Relaxed structures: R-3m Cs2O(10-14) on Fd-3m Si(100)

4 cells of Cs2O(10-14) on 9 of Si(100), with [04-4-1] along [011]; the film is strained by +1.6% and −2.0% in the plane and +0.5% along its normal. The learned potential PET-MAD placed the film on the substrate, for up to three pairs of terminations. DFT then relaxed up to 6 Å on each side of the interface, with the rest of the substrate held and the rest of the film rigid, and the same atoms of each slab alone.

The interface (56 Cs, 18 H, 28 O and 153 Si atoms), relaxed in r2SCAN+rVV10:
255
Lattice="11.5209 0 0 0 11.5209 0 0 0 57.6" pbc="T T F"
H 1.923 1.66 7.008
H 5.763 1.66 7.008
H 9.603 1.66 7.008
H 1.923 5.5 7.008
H 5.763 5.5 7.008
H 9.603 5.5 7.008
H 1.923 9.34 7.008
H 5.763 9.34 7.008
H 9.603 9.34 7.008
H 1.915 3.691 8.158
H 5.755 3.691 8.158
H 9.595 3.691 8.158
H 1.915 7.531 8.158
H 5.755 7.531 8.158
H 9.595 7.531 8.158
H 1.915 11.371 8.158
H 5.755 11.371 8.158
H 9.595 11.371 8.158
Si 1.92 2.223 8.382
Si 5.76 2.223 8.382
Si 9.6 2.223 8.382
Si 1.92 6.063 8.382
Si 5.76 6.063 8.382
Si 9.6 6.063 8.382
Si 1.92 9.904 8.382
Si 5.76 9.904 8.382
Si 9.6 9.904 8.382
Si 3.839 1.896 9.673
Si 7.679 1.896 9.673
Si 11.52 1.896 9.673
Si 3.839 5.736 9.673
Si 7.679 5.736 9.673
Si 11.52 5.736 9.673
Si 3.839 9.576 9.673
Si 7.679 9.576 9.673
Si 11.52 9.576 9.673
Si 0 3.818 11.03
Si 3.841 3.818 11.03
Si 7.681 3.818 11.03
Si 0 7.658 11.03
Si 3.841 7.658 11.03
Si 7.681 7.658 11.03
Si 0 11.498 11.03
Si 3.841 11.498 11.03
Si 7.681 11.498 11.03
Si 1.92 0.002 12.386
Si 5.76 0.002 12.386
Si 9.6 0.002 12.386
Si 1.92 3.842 12.386
Si 5.76 3.842 12.386
Si 9.6 3.842 12.386
Si 1.92 7.683 12.386
Si 5.76 7.683 12.386
Si 9.6 7.683 12.386
Si 1.92 1.92 13.74
Si 5.76 1.92 13.74
Si 9.601 1.92 13.74
Si 1.92 5.76 13.74
Si 5.76 5.76 13.74
Si 9.601 5.76 13.74
Si 1.92 9.601 13.74
Si 5.76 9.601 13.74
Si 9.601 9.601 13.74
Si 0 1.92 15.098
Si 3.84 1.92 15.098
Si 7.681 1.92 15.098
Si 0 5.76 15.098
Si 3.84 5.76 15.098
Si 7.681 5.76 15.098
Si 0 9.601 15.098
Si 3.84 9.601 15.098
Si 7.681 9.601 15.098
Si 0 0 16.456
Si 3.84 0 16.456
Si 7.681 0 16.456
Si 0 3.84 16.456
Si 3.84 3.84 16.456
Si 7.681 3.84 16.456
Si 0 7.681 16.456
Si 3.84 7.681 16.456
Si 7.681 7.681 16.456
Si 1.92 0 17.813
Si 5.76 0 17.813
Si 9.601 0 17.813
Si 1.92 3.84 17.813
Si 5.76 3.84 17.813
Si 9.601 3.84 17.813
Si 1.92 7.681 17.813
Si 5.76 7.681 17.813
Si 9.601 7.681 17.813
Si 1.92 1.92 19.171
Si 5.76 1.92 19.171
Si 9.601 1.92 19.171
Si 1.92 5.76 19.171
Si 5.76 5.76 19.171
Si 9.601 5.76 19.171
Si 1.92 9.601 19.171
Si 5.76 9.601 19.171
Si 9.601 9.601 19.171
Si 0 1.92 20.529
Si 3.84 1.92 20.529
Si 7.681 1.92 20.529
Si 0 5.76 20.529
Si 3.84 5.76 20.529
Si 7.681 5.76 20.529
Si 0 9.601 20.529
Si 3.84 9.601 20.529
Si 7.681 9.601 20.529
Si 0 0 21.887
Si 3.84 0 21.887
Si 7.681 0 21.887
Si 0 3.84 21.887
Si 3.84 3.84 21.887
Si 7.681 3.84 21.887
Si 0 7.681 21.887
Si 3.84 7.681 21.887
Si 7.681 7.681 21.887
Si 1.92 0 23.244
Si 5.76 0 23.244
Si 9.601 0 23.244
Si 1.92 3.84 23.244
Si 5.76 3.84 23.244
Si 9.601 3.84 23.244
Si 1.92 7.681 23.244
Si 5.76 7.681 23.244
Si 9.601 7.681 23.244
Si 1.92 1.92 24.602
Si 5.76 1.92 24.602
Si 9.601 1.92 24.602
Si 1.92 5.76 24.602
Si 5.76 5.76 24.602
Si 9.601 5.76 24.602
Si 1.92 9.601 24.602
Si 5.76 9.601 24.602
Si 9.601 9.601 24.602
Si 3.825 1.918 25.914
Si 3.848 5.705 25.934
Si 7.681 5.841 25.948
Si 3.846 9.663 25.943
Si 0.005 1.899 25.985
Si 7.664 1.918 25.988
Si 0.003 5.755 25.995
Si 0.004 9.601 26.004
Si 7.683 9.555 25.963
Si 3.88 7.68 27.171
Si 3.844 0.068 27.335
Si 3.867 3.777 27.319
Si 7.628 3.933 27.258
Si 7.653 11.46 27.316
Si 0.007 0 27.395
Si 0.035 3.82 27.359
Si 7.653 7.688 27.429
Si 11.51 7.668 27.387
Si 9.549 3.806 28.626
Si 5.753 0.006 28.708
Si 5.771 3.85 28.704
Si 1.995 7.667 28.651
Si 5.643 7.662 28.702
Si 9.582 11.339 28.728
Si 1.929 0.149 28.78
Si 1.945 3.652 28.767
Si 9.599 7.827 28.825
Si 2.981 5.661 29.323
Si 8.581 1.81 29.37
Si 2.915 9.661 29.426
Si 6.342 1.924 29.949
Si 9.738 5.74 29.934
Si 5.2 5.731 30.045
Si 5.169 9.611 29.953
Si 2.217 1.913 30.296
Si 9.76 9.649 30.301
O 10.061 5.562 31.461
Cs 10.524 1.56 32.349
Cs 1.468 5.13 32.507
Cs 7.259 10.96 32.808
Cs 7.541 4.32 32.899
Cs 4.54 7.839 33.105
Cs 1.989 10.364 33.065
Cs 4.474 1.758 33.289
Cs 10.555 7.913 33.295
O 1.834 7.419 33.705
O 8.549 1.891 33.947
O 4.806 10.531 33.871
O 7.09 5.161 35.845
O 1.181 11.036 35.787
Cs 1.26 2.276 35.929
Cs 4.215 5.15 35.935
Cs 9.747 5.143 35.875
Cs 9.92 10.945 35.92
O 4.073 2.364 35.979
O 9.928 7.861 36.042
Cs 7.131 8.028 35.959
Cs 6.991 2.344 36.14
Cs 1.236 8.194 36.227
Cs 3.99 11.05 36.322
O 1.118 2.44 38.848
Cs 3.94 2.544 38.812
O 3.998 5.32 38.848
Cs 6.82 5.424 38.812
O 6.879 8.2 38.848
Cs 9.7 8.304 38.812
O 9.759 11.08 38.848
Cs 1.059 11.184 38.812
Cs 9.824 2.329 38.871
Cs 1.183 5.209 38.871
Cs 4.063 8.089 38.871
Cs 6.944 10.97 38.871
O 9.652 2.546 41.744
Cs 0.953 2.65 41.708
O 1.012 5.426 41.744
Cs 3.833 5.53 41.708
O 3.892 8.307 41.744
Cs 6.713 8.411 41.708
O 6.772 11.187 41.744
Cs 9.593 11.291 41.708
Cs 6.837 2.436 41.767
Cs 9.717 5.316 41.767
Cs 1.077 8.196 41.767
Cs 3.957 11.076 41.767
O 6.665 2.653 44.64
Cs 9.487 2.757 44.604
O 9.546 5.533 44.64
Cs 0.846 5.637 44.604
O 0.905 8.413 44.64
Cs 3.726 8.517 44.604
O 3.785 11.294 44.64
Cs 6.606 11.398 44.604
Cs 3.85 2.542 44.663
Cs 6.73 5.423 44.663
Cs 9.611 8.303 44.663
Cs 0.97 11.183 44.663
Cs 0.835 2.714 47.343
Cs 3.715 5.595 47.343
Cs 6.595 8.475 47.343
Cs 9.475 11.355 47.343
Cs 6.473 2.825 47.518
Cs 9.353 5.705 47.518
Cs 0.712 8.585 47.518
Cs 3.593 11.465 47.518
O 3.669 2.755 47.591
O 6.549 5.636 47.591
O 9.429 8.516 47.591
O 0.789 11.396 47.591
O 8.837 0.438 49.939
O 0.197 3.318 49.939
O 3.077 6.198 49.939
O 5.957 9.079 49.939
Cs 0.215 0.445 50.319
Cs 3.095 3.325 50.319
Cs 5.976 6.206 50.319
Cs 8.856 9.086 50.319
Cs 6.237 0.156 50.593
Cs 9.117 3.036 50.593
Cs 0.476 5.916 50.593
Cs 3.357 8.797 50.593

The strained slab of R-3m Cs2O(10-14) alone (56 Cs and 28 O atoms), relaxed in r2SCAN+rVV10:
84
Lattice="11.5209 0 0 0 11.5209 0 0 0 32" pbc="T T F"
Cs 10.056 2.148 7.173
Cs 1.415 5.029 7.173
Cs 4.295 7.911 7.167
Cs 7.175 10.79 7.172
Cs 4.571 1.87 7.444
Cs 7.45 4.748 7.444
Cs 10.331 7.628 7.444
Cs 1.69 10.508 7.445
O 7.453 1.869 7.765
O 10.333 4.748 7.764
O 1.694 7.629 7.766
O 4.572 10.51 7.764
Cs 1.224 2.347 10.237
O 4.036 2.412 10.155
Cs 4.104 5.227 10.237
O 6.915 5.292 10.156
Cs 6.983 8.106 10.237
O 9.795 8.173 10.154
Cs 9.863 10.988 10.236
O 1.154 11.054 10.156
Cs 6.857 2.462 10.42
Cs 9.738 5.341 10.418
Cs 1.097 8.225 10.42
Cs 3.979 11.102 10.418
Cs 9.748 2.405 13.142
O 1.042 2.515 13.119
Cs 3.864 2.619 13.083
Cs 1.107 5.285 13.142
O 3.922 5.395 13.119
Cs 6.744 5.5 13.083
Cs 3.987 8.165 13.142
O 6.803 8.276 13.119
Cs 9.624 8.38 13.083
Cs 6.868 11.045 13.142
O 9.683 11.156 13.119
Cs 0.983 11.26 13.083
Cs 6.761 2.511 16.038
O 9.576 2.622 16.015
Cs 0.877 2.726 15.979
Cs 9.641 5.391 16.038
O 0.935 5.502 16.015
Cs 3.757 5.606 15.979
Cs 1 8.272 16.038
O 3.816 8.382 16.015
Cs 6.637 8.486 15.979
Cs 3.881 11.152 16.038
O 6.696 11.263 16.015
Cs 9.517 11.367 15.979
Cs 3.774 2.618 18.934
O 6.589 2.728 18.911
Cs 9.411 2.833 18.876
Cs 6.654 5.498 18.934
O 9.47 5.609 18.911
Cs 0.77 5.713 18.876
Cs 9.534 8.378 18.934
O 0.829 8.489 18.911
Cs 3.65 8.593 18.876
Cs 0.894 11.259 18.934
O 3.709 11.369 18.911
Cs 6.53 11.473 18.876
Cs 0.759 2.79 21.614
Cs 3.639 5.67 21.614
Cs 6.519 8.55 21.614
Cs 9.399 11.431 21.614
Cs 3.517 0.02 21.789
Cs 6.397 2.9 21.789
Cs 9.277 5.78 21.789
Cs 0.636 8.661 21.789
O 3.593 2.831 21.863
O 6.473 5.711 21.863
O 9.353 8.591 21.863
O 0.713 11.472 21.863
O 8.761 0.513 24.21
O 0.12 3.394 24.21
O 3.001 6.274 24.21
O 5.881 9.154 24.21
Cs 0.139 0.521 24.59
Cs 3.019 3.401 24.59
Cs 5.9 6.281 24.59
Cs 8.78 9.161 24.59
Cs 6.161 0.232 24.865
Cs 9.041 3.112 24.865
Cs 0.4 5.992 24.865
Cs 3.281 8.872 24.865
